Relaxed structures: amorphous Si69Al31 oxynitride with 12% N

A learned potential made each cell by melting and quenching, and set its density. DFT then relaxed only the atoms.

A cell of the glass (Al10N6O46Si20), relaxed in r2SCAN:
82
Lattice="10.3179 0 0 0 10.3179 0 0 0 10.3179" pbc="T T T"
O 10.016 0.054 0.19
Si 7.704 7.997 0.331
Si 8.288 5.188 0.415
O 6.144 2.481 0.524
O 3.592 2.606 0.484
Si 4.891 3.567 0.494
O 1.74 4.382 0.6
O 9.865 5.83 0.553
Si 1.991 2.809 0.663
N 7.198 6.425 0.836
O 3.61 7.359 0.807
O 8.237 3.809 1.333
Si 7.347 2.456 1.59
O 8.367 8.845 1.558
Si 9.256 10.188 1.596
O 4.928 4.597 1.722
Al 0.927 5.397 1.707
O 8.267 1.164 1.761
O 1.411 2.281 2.145
Al 5.952 5.959 2.095
Al 3.236 7.596 2.477
O 2.138 6.209 2.841
O 10.287 10.082 2.827
O 5.09 7.311 2.993
O 6.509 2.46 3.074
O 0.283 4.515 3.067
O 6.98 5.252 3.323
O 2.278 8.807 3.335
Si 0.93 3.102 3.459
Si 0.813 9.19 3.908
O 3.955 1.755 3.962
Si 6.667 3.873 4.014
O 5.503 9.567 4.15
Al 5.443 0.948 4.196
O 2.342 3.689 4.24
O 10.231 7.837 4.23
Si 5.993 8.043 4.244
O 7.611 8.118 4.229
Al 2.013 5.51 4.499
O 0.026 2.427 4.598
Si 3.721 3.027 4.902
O 7.874 3.382 4.941
N 5.177 4.087 4.874
Si 8.881 7.71 5.182
O 0.809 10.039 5.327
O 5.693 7.022 5.479
Si 9.094 2.582 5.667
O 5.941 1.478 5.773
O 0.896 5.398 5.814
Si 4.91 5.638 5.791
N 3.283 5.912 5.78
O 8.616 6.297 5.858
N 8.682 0.997 6.151
O 9.158 8.757 6.422
O 3.737 2.83 6.507
Si 9.932 10.194 6.454
Al 5.508 3.032 6.685
Al 9.739 5.346 6.739
Al 7.026 0.726 6.949
N 9.318 3.59 7.034
O 5.744 4.882 7.114
Al 2.053 5.962 7.183
O 6.291 9.648 7.682
O 6.85 2.451 7.803
O 0.238 0.286 7.929
O 0.381 6.135 8.038
Si 8.278 3.222 8.313
O 6.026 6.984 8.486
O 3.022 6.343 8.572
Si 6.19 5.394 8.677
Si 5.672 8.598 8.755
O 4.055 8.692 8.931
N 7.784 4.714 9.103
Si 10.308 1.102 9.321
O 8.985 2.089 9.255
O 5.101 4.487 9.479
Al 0.015 7.074 9.471
O 8.793 7.836 9.474
Si 3.023 7.578 9.625
O 1.265 1.986 9.785
O 1.45 7.949 9.873
O 6.419 8.876 10.177

A cell of the glass (Al8N6O43Si20), relaxed in r2SCAN:
77
Lattice="10.1427 0 0 0 10.1427 0 0 0 10.1427" pbc="T T T"
O 2.392 0.17 0.013
Si 3.696 1.108 0.37
O 9.894 2.114 0.363
Si 7.817 9.021 0.45
O 5.382 3.825 0.542
O 9.14 8.108 0.765
O 3.23 2.563 0.918
Al 7.195 4.153 0.853
Si 1.913 5.557 1.161
O 1.178 4.136 1.32
O 4.823 0.518 1.361
Si 10.091 3.15 1.513
O 8.836 4.259 1.555
Si 4.112 3.706 1.669
O 0.971 6.716 1.847
O 7.162 9.47 1.859
N 3.435 5.278 1.963
Si 9.796 7.63 2.156
Si 6.076 0.392 2.37
O 6.871 1.846 2.473
O 6.806 4.438 2.699
O 10.107 2.392 2.965
O 8.632 6.765 3.062
O 10.01 8.878 3.099
N 4.612 3.029 3.243
Al 8.482 5 3.262
Si 6.285 3.025 3.43
Al 4.162 6.161 3.406
O 4.666 7.771 3.396
O 5.582 0.029 3.849
O 2.176 3.348 3.858
O 9.99 4.69 4.052
Si 0.608 3.296 4.162
Si 3.455 2.594 4.491
Si 5.308 8.717 4.577
Al 0.239 9.082 4.734
O 3.185 1.028 4.758
Al 8.05 7.146 4.794
O 6.961 3.016 4.897
O 4.619 5.478 4.91
O 7.677 5.433 5.049
O 6.763 8.176 4.982
O 1.895 8.849 4.982
O 9.94 0.311 5.671
O 0.494 2.789 5.687
O 9.46 7.751 5.704
Si 2.922 9.844 5.711
O 3.734 3.262 5.939
Si 7.238 4.177 6.042
N 4.315 8.885 5.954
Si 4.34 4.731 6.333
O 8.558 3.829 6.953
Si 0.409 0.337 7.143
Si 10.07 3.252 7.1
N 5.888 4.285 7.072
N 2.123 0.284 7.217
N 3.35 5.749 7.279
Al 4.216 7.552 7.314
Si 9.706 7.663 7.371
O 0.861 6.77 7.597
O 5.817 7.016 7.708
O 9.826 1.743 7.884
O 0.968 4.196 7.877
O 9.951 9.168 7.918
O 8.407 6.98 8.021
Si 1.869 5.598 8.103
O 3.457 8.475 8.567
Si 3.027 10.003 8.636
Al 6.127 3.959 8.841
Si 6.959 6.88 8.78
O 4.237 1.009 8.951
Al 8.67 1.683 9.416
O 8.063 0.123 9.638
O 7.43 2.949 9.55
O 6.944 5.416 9.592
O 2.074 5.78 9.709
O 6.782 7.996 9.912

A cell of the glass (Al8N6O43Si20), relaxed in r2SCAN:
77
Lattice="10.1427 0 0 0 10.1427 0 0 0 10.1427" pbc="T T T"
O 10.05 7.32 0.034
Al 8.237 0.054 0.093
O 7.003 8.966 0.17
Si 0.357 5.803 0.467
Si 3.136 6.87 0.577
N 2.244 8.414 0.767
Si 6.046 7.932 0.928
O 3.395 0.778 1.383
O 8.109 1.174 1.447
O 7.029 6.831 1.68
O 0.123 5.291 2.011
O 3.355 6.048 1.97
Si 2.628 9.598 2.002
O 5.277 8.639 2.199
O 5.24 4.066 2.419
O 1.328 10.115 2.916
Si 8.221 1.351 3.02
Si 4.223 5.167 3.008
Al 9.447 4.466 3.304
Si 6.942 6.474 3.253
O 7.684 4.951 3.392
N 3.053 8.571 3.402
O 9.305 2.595 3.455
Al 6.394 3.679 3.626
Si 4.65 8.044 3.615
O 6.86 1.974 3.745
N 5.262 6.391 3.7
O 8.52 10.097 3.776
O 3.255 4.348 4.055
O 0.124 8.134 4.099
Si 1.554 8.998 4.143
O 7.786 7.514 4.17
Si 8.809 8.718 4.604
O 4.217 1.823 4.761
O 1.598 2.402 4.83
Si 3.086 2.957 4.945
O 5.303 8.626 4.942
O 9.878 4.416 5.079
Al 10.078 2.557 5.205
O 5.932 3.722 5.316
Al 5.834 1.818 5.455
O 1.621 9.15 5.751
O 8.907 1.697 6.182
N 6.497 0.299 6.271
N 8.943 9.082 6.317
O 3.358 3.491 6.542
Si 5.409 9.126 6.468
Si 10.058 4.997 6.669
O 0.408 6.516 6.712
Al 0.435 8.256 6.729
Si 8.112 0.398 6.774
Al 5.038 4.067 6.816
O 3.886 9.533 6.828
O 0.836 3.842 7.325
O 8.557 4.837 7.301
O 1.846 1.19 7.374
O 5.756 2.55 7.441
O 5.87 7.972 7.532
O 4.941 5.501 7.717
Si 2.621 9.982 7.719
Al 2.199 2.84 7.831
O 1.405 8.778 8.25
Si 5.636 6.693 8.54
O 7.745 0.917 8.561
Si 6.533 2.139 8.807
Si 8.103 4.854 8.865
O 7.107 6.127 9.037
O 3.398 0.056 9.13
O 7.329 3.471 9.278
O 3.025 2.636 9.393
O 9.471 4.891 9.739
O 5.443 1.605 9.888
Si 0.835 8.632 9.91
Si 3.799 1.347 10.012
N 4.794 7.15 10.033
O 9.947 9.847 10.044
O 1.95 5.871 10.083

A cell of the glass (Al10N6O46Si20), relaxed in r2SCAN:
82
Lattice="10.3179 0 0 0 10.3179 0 0 0 10.3179" pbc="T T T"
Al 7.292 1.755 0.026
Al 2.332 8.749 0.421
Al 4.167 0.944 0.538
O 8.303 0.557 0.719
O 3.769 9.625 0.672
O 3.542 4.957 0.94
O 5.798 1.655 1.051
Si 1.108 2.029 1.196
O 8.745 7.632 1.216
O 8.394 4.781 1.346
Si 7.082 7.79 1.287
O 1.314 3.661 1.383
O 6.341 6.323 1.437
O 2.73 1.58 1.658
N 1.317 8.282 1.952
Si 8.934 0.694 2.147
Si 2.505 4.55 2.119
Si 9.967 8.031 2.214
Si 7.098 5.11 2.259
N 10.287 1.628 2.389
O 6.38 3.74 2.665
O 6.678 8.604 2.684
Al 6.15 2.025 2.769
O 2.161 5.931 2.831
O 9.261 9.478 2.784
O 7.67 1.037 3.184
O 3.234 3.608 3.201
Si 2.285 7.514 3.247
Si 3.189 1.993 3.301
O 3.788 8.127 3.302
O 9.912 6.954 3.427
O 4.674 1.433 3.496
O 7.561 5.876 3.588
Al 5.388 8.456 3.898
Al 0.294 1.712 4.21
Al 8.075 9.674 4.182
O 2.025 1.517 4.272
Si 8.737 6.557 4.445
O 1.748 7.516 4.815
O 6.371 9.856 4.896
O 9.591 0.3 4.999
O 8.184 8.036 5.011
O 0.794 5.031 5.25
O 5.6 7.44 5.325
N 9.656 2.759 5.455
Si 1.749 6.216 5.833
O 3.265 5.671 5.924
N 8.672 5.742 5.92
Si 9.79 4.39 6.003
Si 9.347 1.308 6.321
Al 7.158 7.116 6.296
Al 4.45 6.764 6.487
Si 6.518 10.262 6.464
O 7.785 0.952 6.639
O 5.212 0.794 6.916
O 5.998 5.959 7.146
O 6.92 8.886 7.349
O 3.566 7.964 7.411
O 0.079 0.977 7.526
O 10.244 4.176 7.549
N 1.189 6.653 7.481
O 5.86 3.244 7.998
Si 5.343 1.697 8.265
Si 2.19 7.861 8.253
Si 5.931 4.845 8.359
Si 0.604 5.313 8.453
Si 0.305 0.092 8.915
O 4.504 5.294 8.935
O 6.615 0.834 8.994
Al 7.49 9.466 9.048
O 9.195 9.657 9.011
N 1.529 9.206 9.058
O 1.943 4.715 9.166
O 4.109 1.668 9.259
O 7.196 5.21 9.269
O 9.791 5.486 9.616
O 8.345 3.013 9.83
Si 3.188 5.503 9.803
O 2.728 7.114 9.777
O 0.759 1.23 10.13
Si 8.495 4.6 10.063
O 6.7 8.502 10.228

A cell of the glass (Al9N7O45Si21), relaxed in r2SCAN:
82
Lattice="10.3455 0 0 0 10.3455 0 0 0 10.3455" pbc="T T T"
O 4.541 9.318 0.146
Si 3.037 9.966 0.093
O 7.19 9.046 0.433
O 9.154 0.531 0.571
N 7.174 2.489 0.602
Si 8.861 2.112 0.665
O 2.372 3.137 0.691
Al 2.194 4.861 0.783
O 9.636 7.749 0.811
O 4.833 1.741 1.028
Si 9.552 6.149 1.005
Al 8.891 9.27 1.032
O 0.724 5.564 1.191
O 3.922 5.507 1.253
Si 3.156 1.889 1.363
N 2.424 0.318 1.539
Al 6.137 2.496 2.119
O 9.354 2.671 2.14
O 8.764 5.793 2.414
O 6.228 6.609 2.433
O 5.699 4.076 2.467
Si 5.046 5.497 2.557
O 9.97 9.658 2.747
O 3.401 2.497 2.841
Al 1.246 0.042 2.949
Si 7.607 6.431 3.338
O 6.276 1.557 3.524
Al 9.848 2.964 3.75
O 1.052 1.897 3.841
O 8.062 7.879 3.868
Si 2.471 2.777 4.092
O 4.568 5.706 4.135
O 2.093 4.361 4.179
Al 9.043 9.225 4.168
O 1.918 9.407 4.248
O 8.274 0.288 4.698
N 7.248 5.388 4.72
Si 7.218 1.442 4.784
O 8.238 2.794 4.818
N 10.016 4.47 4.937
O 1.064 6.942 4.92
O 3.414 2.226 5.249
Si 1.147 5.297 5.171
Si 5.629 5.384 5.361
Si 1.333 8.489 5.401
Si 8.401 4.37 5.522
O 10.127 9.227 5.721
O 5.299 3.88 5.982
Si 4.759 2.34 6.144
N 6.17 1.259 6.162
O 5.514 6.547 6.519
O 1.979 5.264 6.608
O 2.061 8.611 6.852
O 10.18 1.432 7.122
O 8.147 4.254 7.102
Si 9.694 10.254 7.095
O 8.098 10.114 7.296
Si 6.588 0.256 7.517
O 4.105 1.733 7.463
O 7.809 6.77 7.916
Si 6.245 7.056 7.907
Si 1.483 5.415 8.145
O 0.07 4.595 8.178
O 6.035 8.798 8.178
Al 0.218 2.732 8.303
O 1.962 2.979 8.281
Si 1.323 8.457 8.319
O 0.027 9.41 8.293
Al 8.709 5.327 8.43
O 0.891 6.914 8.409
Si 3.378 2.392 8.725
N 6.118 0.723 9.069
O 5.422 6.398 9.128
N 4.723 3.349 9.346
O 2.641 5.309 9.356
O 3.127 1.047 9.63
O 2.206 8.873 9.591
O 9.651 2.689 9.734
Al 4.452 5.137 9.75
Si 6.009 9.493 9.832
Si 5.835 2.172 9.994
O 8.757 5.452 10.141

A cell of the glass (Al10N6O46Si20), relaxed in r2SCAN:
82
Lattice="10.3179 0 0 0 10.3179 0 0 0 10.3179" pbc="T T T"
O 9.158 1.406 0.32
O 4.999 0.522 0.533
O 4.903 4.928 0.481
Si 9.072 10.135 0.695
O 9.05 3.671 0.762
Al 3.523 6.18 0.817
Si 9.103 5.305 0.97
O 4.131 7.799 1.235
O 7.756 0.018 1.64
O 10.308 9.598 1.556
Al 8.312 2.271 1.663
O 6.487 2.672 1.654
O 7.499 5.488 1.698
Si 5.232 1.44 1.821
Al 5.987 4.428 1.793
O 1.685 1.218 2.039
O 10.145 5.735 2.076
O 4.037 2.464 2.198
N 2.749 6.175 2.579
Si 3.285 7.94 2.587
Si 1.036 10.196 2.641
O 6.808 8.208 2.84
O 2.203 9.087 2.791
Si 2.512 2.323 2.916
O 1.739 3.702 2.854
O 5.699 0.437 3.01
Si 7.019 9.77 3.023
O 8.918 2.065 3.237
Al 1.069 5.25 3.196
O 5.418 5.426 3.246
Al 7.045 6.558 3.174
Si 3.931 6.025 3.883
O 0.248 0.129 4.024
N 4.176 7.737 4.051
O 7.964 10.168 4.262
Si 9.188 0.937 4.378
O 2.735 1.72 4.354
O 8.118 6.173 4.389
N 0.415 5.575 4.976
O 3.128 5.464 5.174
Si 3.412 8.376 5.447
Si 9.067 5.532 5.519
O 1.883 7.821 5.454
O 8.564 4.004 5.745
Si 1.719 6.204 5.827
O 3.826 9.9 5.832
Al 3.372 1.376 5.897
O 9.302 1.548 5.854
O 4.796 2.306 6.198
O 6.563 8.564 6.48
Si 8.613 2.733 6.742
O 4.066 7.682 6.761
N 8.637 6.373 6.987
O 2.305 1.651 7.214
O 7.166 2.22 7.2
Si 7.857 7.971 7.192
O 9.053 9.084 7.163
Al 5.113 9.186 7.252
Si 5.607 2.039 7.55
O 1.815 6.132 7.462
N 5.268 0.487 8.145
O 9.352 3.154 8.099
Al 3.457 7.043 8.328
O 4.634 5.78 8.402
Si 10.003 9.349 8.444
O 0.353 0.489 8.479
Si 8.169 6.04 8.637
Si 1.748 1.36 8.664
O 7.397 7.489 8.718
O 0.779 8.218 8.667
O 5.214 3.139 8.756
O 4.26 8.687 8.942
Al 0.835 6.529 8.998
Si 5.449 4.676 9.142
O 7.062 4.92 9.132
Si 4.32 10.29 9.441
O 2.788 0.47 9.545
O 1.282 2.625 9.565
Al 9.892 2.752 9.664
N 9.508 5.897 9.725
O 8.933 9.297 9.696
O 2.44 6.438 9.812
